Relaxed structures: F-43m AlP(110) on Fd-3m C(110)

4 cells of AlP(110) on 9 of C(110), with [1-10] along [1-1-4]; the film is strained by −2.3% and −2.3% in the plane and +1.5% along its normal. The learned potential PET-MAD placed the film on the substrate, for up to three pairs of terminations. DFT then relaxed up to 6 Å on each side of the interface, with the rest of the substrate held and the rest of the film rigid, and the same atoms of each slab alone.

The interface (40 Al, 198 C, 18 H and 40 P atoms), relaxed in r2SCAN+rVV10:
296
Lattice="2.5165 7.1176 0 -10.0658 3.5588 0 0 0 46.08" pbc="T T F"
H -2.518 1.197 6.612
H -0.001 1.197 6.612
H -8.808 3.25 6.612
H -6.292 3.25 6.612
H -3.775 3.25 6.612
H -1.259 3.25 6.612
H -7.551 4.755 6.612
H -5.034 4.755 6.612
H -2.518 4.755 6.612
H -0.001 4.755 6.612
H -8.808 6.809 6.612
H -6.292 6.809 6.612
H -3.775 6.809 6.612
H -1.259 6.809 6.612
H 1.257 6.809 6.612
H -7.551 8.314 6.612
H -5.034 8.314 6.612
H -2.518 8.314 6.612
C -5.033 1.797 7.523
C -2.517 1.797 7.523
C 0 1.797 7.523
C -6.291 2.65 7.523
C -3.775 2.65 7.523
C -1.258 2.65 7.523
C -7.55 5.356 7.523
C -5.033 5.356 7.523
C -2.517 5.356 7.523
C 0 5.356 7.523
C -8.808 6.209 7.523
C -6.291 6.209 7.523
C -3.775 6.209 7.523
C -1.258 6.209 7.523
C 1.258 6.209 7.523
C -7.55 8.915 7.523
C -5.033 8.915 7.523
C -6.291 9.768 7.523
C 0 0.886 8.752
C -8.808 3.561 8.751
C -6.292 3.561 8.751
C -3.775 3.561 8.751
C -1.259 3.561 8.751
C 1.258 3.561 8.751
C -7.55 4.444 8.752
C -5.033 4.444 8.752
C -2.517 4.444 8.752
C 0 4.445 8.752
C -6.292 7.12 8.751
C -3.775 7.12 8.751
C -1.259 7.12 8.751
C 1.258 7.12 8.751
C -7.55 8.003 8.752
C -5.033 8.003 8.752
C -2.517 8.003 8.752
C 0 8.003 8.752
C -2.516 1.778 10.008
C 0 1.778 10.008
C -6.292 2.669 10.007
C -3.775 2.669 10.007
C -1.259 2.669 10.007
C -7.549 5.337 10.008
C -5.033 5.337 10.008
C -2.516 5.337 10.008
C 0 5.337 10.008
C -8.808 6.228 10.007
C -6.292 6.228 10.007
C -3.775 6.228 10.007
C -1.259 6.228 10.007
C 1.258 6.228 10.007
C -7.549 8.896 10.008
C -5.033 8.896 10.008
C -2.516 8.896 10.008
C -6.292 9.786 10.007
C -2.516 0.89 11.262
C 0 0.89 11.262
C -8.808 3.559 11.262
C -6.291 3.559 11.262
C -3.775 3.559 11.262
C -1.258 3.559 11.262
C 1.258 3.559 11.262
C -7.549 4.449 11.262
C -5.033 4.449 11.262
C -2.517 4.449 11.262
C 0 4.449 11.262
C -6.291 7.118 11.262
C -3.775 7.118 11.262
C -1.258 7.118 11.262
C 1.258 7.118 11.262
C -7.549 8.007 11.262
C -5.033 8.007 11.262
C -2.517 8.007 11.262
C -5.033 1.779 12.52
C -2.517 1.779 12.52
C 0 1.779 12.52
C -6.291 2.669 12.52
C -3.775 2.669 12.52
C -1.258 2.669 12.52
C -7.549 5.338 12.52
C -5.033 5.338 12.52
C -2.517 5.338 12.52
C 0 5.338 12.52
C -8.808 6.228 12.52
C -6.291 6.228 12.52
C -3.775 6.228 12.52
C -1.258 6.228 12.52
C 1.258 6.228 12.52
C -7.549 8.897 12.52
C -5.033 8.897 12.52
C -6.291 9.787 12.52
C -2.516 0.89 13.778
C 0 0.89 13.778
C -8.808 3.559 13.778
C -6.291 3.559 13.778
C -3.775 3.559 13.778
C -1.258 3.559 13.778
C 1.258 3.559 13.778
C -7.549 4.449 13.778
C -5.033 4.449 13.778
C -2.517 4.449 13.778
C 0 4.449 13.778
C -6.291 7.118 13.778
C -3.775 7.118 13.778
C -1.258 7.118 13.778
C 1.258 7.118 13.778
C -7.549 8.007 13.778
C -5.033 8.007 13.778
C -2.517 8.007 13.778
C -5.033 1.779 15.037
C -2.517 1.779 15.037
C 0 1.779 15.037
C -6.291 2.669 15.037
C -3.775 2.669 15.037
C -1.258 2.669 15.037
C -7.549 5.338 15.037
C -5.033 5.338 15.037
C -2.517 5.338 15.037
C 0 5.338 15.037
C -8.808 6.228 15.037
C -6.291 6.228 15.037
C -3.775 6.228 15.037
C -1.258 6.228 15.037
C 1.258 6.228 15.037
C -7.549 8.897 15.037
C -5.033 8.897 15.037
C -6.291 9.787 15.037
C -2.516 0.89 16.295
C 0 0.89 16.295
C -8.808 3.559 16.295
C -6.291 3.559 16.295
C -3.775 3.559 16.295
C -1.258 3.559 16.295
C 1.258 3.559 16.295
C -7.549 4.449 16.295
C -5.033 4.449 16.295
C -2.517 4.449 16.295
C 0 4.449 16.295
C -6.291 7.118 16.295
C -3.775 7.118 16.295
C -1.258 7.118 16.295
C 1.258 7.118 16.295
C -7.549 8.007 16.295
C -5.033 8.007 16.295
C -2.517 8.007 16.295
C -6.284 2.666 17.541
C -5.035 5.347 17.545
C -7.552 5.353 17.543
C -6.288 6.24 17.547
C -7.555 8.9 17.541
C -5.028 8.903 17.549
C -2.517 8.896 17.541
C -6.287 9.773 17.543
C -2.515 1.779 17.559
C 0.005 1.772 17.554
C -3.771 2.67 17.56
C -1.257 2.672 17.58
C -2.518 5.34 17.566
C -0.007 5.335 17.575
C -8.816 6.231 17.554
C -3.782 6.228 17.559
C -1.263 6.219 17.556
C 1.254 6.217 17.552
C 0.021 0.844 18.787
C -8.786 3.506 18.812
C -6.272 3.562 18.785
C -3.769 3.604 18.817
C 1.245 3.586 18.814
C -7.548 4.378 18.809
C -5.046 4.462 18.797
C -3.809 7.127 18.818
C -1.271 7.103 18.808
C 1.271 7.101 18.812
C -6.295 7.166 18.797
C -7.554 8.01 18.787
C -5.016 8.04 18.821
C -2.518 7.992 18.798
C 0.007 7.965 18.804
C -1.263 3.572 18.888
C -2.537 4.483 18.869
C -0.013 4.461 18.885
C -7.578 5.44 19.83
C -2.518 1.743 20.025
C 0.041 1.709 20.03
C -4.969 1.84 19.963
C -3.708 2.602 20.008
C -8.804 6.125 20.021
C -6.39 6.229 19.998
C -1.228 2.52 20.083
C -6.18 2.713 20.052
C -5.175 5.365 20.052
C 1.305 6.236 20.081
C -3.905 6.255 20.116
C -1.314 6.271 20.121
C -7.531 8.872 20.065
C -4.936 8.936 20.142
C -6.257 9.729 20.101
C -2.603 5.413 20.165
C -0.009 5.456 20.157
Al -9.944 3.679 21.337
Al -7.713 7.257 21.34
Al -1.414 7.91 21.332
P -5.671 4.019 21.414
P -4.299 7.657 21.475
Al -3.257 4.127 21.587
P -1.171 3.115 21.804
P 0.199 4.738 21.857
P -6.417 10.089 23.434
Al -6.963 4.284 23.458
Al -5.616 7.808 23.489
P -7.531 6.504 23.577
P -1.228 8.217 23.632
Al -0.735 5.927 23.737
P -2.743 4.757 23.843
Al -1.957 2.532 23.918
P -5.813 3.794 25.516
Al -8.76 6.935 25.549
Al -7.502 10.44 25.527
P 0.614 5.589 25.612
P -4.505 7.455 25.554
Al -2.551 8.698 25.568
P -0.576 2.006 25.674
Al -3.962 5.198 25.708
Al -1.915 2.476 27.549
Al -6.948 4.255 27.549
P -2.574 4.711 27.549
Al -0.657 6.035 27.549
P -7.607 6.491 27.549
Al -5.69 7.814 27.549
P -1.316 8.27 27.549
P -6.349 10.05 27.549
P -0.687 2.042 29.511
P -5.72 3.822 29.511
Al -3.803 5.145 29.511
P 0.572 5.601 29.511
Al -8.836 6.924 29.511
P -4.462 7.381 29.511
Al -2.545 8.704 29.511
Al -7.577 10.483 29.511
Al -1.915 2.476 31.472
Al -6.948 4.255 31.472
P -2.574 4.711 31.472
Al -0.657 6.035 31.472
P -7.607 6.491 31.472
Al -5.69 7.814 31.472
P -1.316 8.27 31.472
P -6.349 10.05 31.472
P -0.687 2.042 33.433
P -5.72 3.822 33.433
Al -3.803 5.145 33.433
P 0.572 5.601 33.433
Al -8.836 6.924 33.433
P -4.462 7.381 33.433
Al -2.545 8.704 33.433
Al -7.577 10.483 33.433
Al -1.933 2.486 35.364
Al -6.966 4.266 35.364
P -2.6 4.724 35.413
Al -0.675 6.045 35.364
P -7.633 6.503 35.413
Al -5.707 7.824 35.364
P -1.342 8.283 35.413
P -6.375 10.062 35.413
P -0.687 2.046 37.321
P -5.72 3.826 37.321
P 0.571 5.605 37.321
P -4.462 7.385 37.321
Al -3.797 5.148 37.437
Al -8.83 6.927 37.437
Al -2.539 8.707 37.437
Al -7.572 10.486 37.437
Al -2.303 2.618 38.875
Al -7.335 4.397 38.875
Al -1.044 6.177 38.875
Al -6.077 7.956 38.875
P -2.731 4.771 39.509
P -7.764 6.55 39.509
P -1.473 8.329 39.509
P -6.506 10.109 39.509

The strained slab of F-43m AlP(110) alone (40 Al and 40 P atoms), relaxed in r2SCAN+rVV10:
80
Lattice="2.5165 7.1176 0 -10.0658 3.5588 0 0 0 32" pbc="T T F"
P -0.849 2.099 6.956
P -5.881 3.879 6.956
P 0.409 5.658 6.956
P -4.623 7.438 6.956
Al 0.851 3.5 7.585
Al -4.181 5.279 7.585
Al 2.109 7.059 7.585
Al -2.923 8.838 7.585
Al -1.905 2.473 9.036
Al -6.938 4.252 9.035
Al -0.647 6.031 9.035
Al -5.68 7.811 9.035
P -2.575 4.711 9.155
P -7.608 6.491 9.155
P -1.317 8.27 9.155
P -6.35 10.05 9.155
P -0.718 2.053 11.068
P -5.751 3.832 11.068
Al -3.819 5.151 11.118
P 0.54 5.612 11.068
Al -8.852 6.931 11.118
P -4.493 7.391 11.068
Al -2.561 8.71 11.118
Al -7.594 10.489 11.118
Al -1.918 2.476 13.059
Al -6.951 4.255 13.059
P -2.577 4.712 13.059
Al -0.66 6.035 13.059
P -7.61 6.491 13.059
Al -5.693 7.814 13.059
P -1.319 8.271 13.059
P -6.352 10.05 13.059
P -0.69 2.042 15.02
P -5.723 3.822 15.02
Al -3.806 5.145 15.02
P 0.568 5.601 15.02
Al -8.839 6.925 15.02
P -4.465 7.381 15.02
Al -2.548 8.704 15.02
Al -7.58 10.483 15.02
Al -1.918 2.476 16.981
Al -6.951 4.255 16.981
P -2.577 4.712 16.981
Al -0.66 6.035 16.981
P -7.61 6.491 16.981
Al -5.693 7.814 16.981
P -1.319 8.271 16.981
P -6.352 10.05 16.981
P -0.69 2.042 18.942
P -5.723 3.822 18.942
Al -3.806 5.145 18.942
P 0.568 5.601 18.942
Al -8.839 6.925 18.942
P -4.465 7.381 18.942
Al -2.548 8.704 18.942
Al -7.58 10.483 18.942
Al -1.936 2.486 20.874
Al -6.969 4.266 20.874
P -2.603 4.724 20.922
Al -0.678 6.045 20.874
P -7.636 6.503 20.922
Al -5.711 7.825 20.874
P -1.345 8.283 20.922
P -6.378 10.062 20.922
P -0.69 2.047 22.831
P -5.723 3.826 22.831
P 0.568 5.605 22.831
P -4.465 7.385 22.831
Al -3.801 5.148 22.946
Al -8.834 6.928 22.946
Al -2.542 8.707 22.946
Al -7.575 10.486 22.946
Al -2.306 2.618 24.385
Al -7.338 4.397 24.385
Al -1.047 6.177 24.385
Al -6.08 7.956 24.385
P -2.734 4.771 25.018
P -7.767 6.55 25.018
P -1.476 8.329 25.018
P -6.509 10.109 25.018
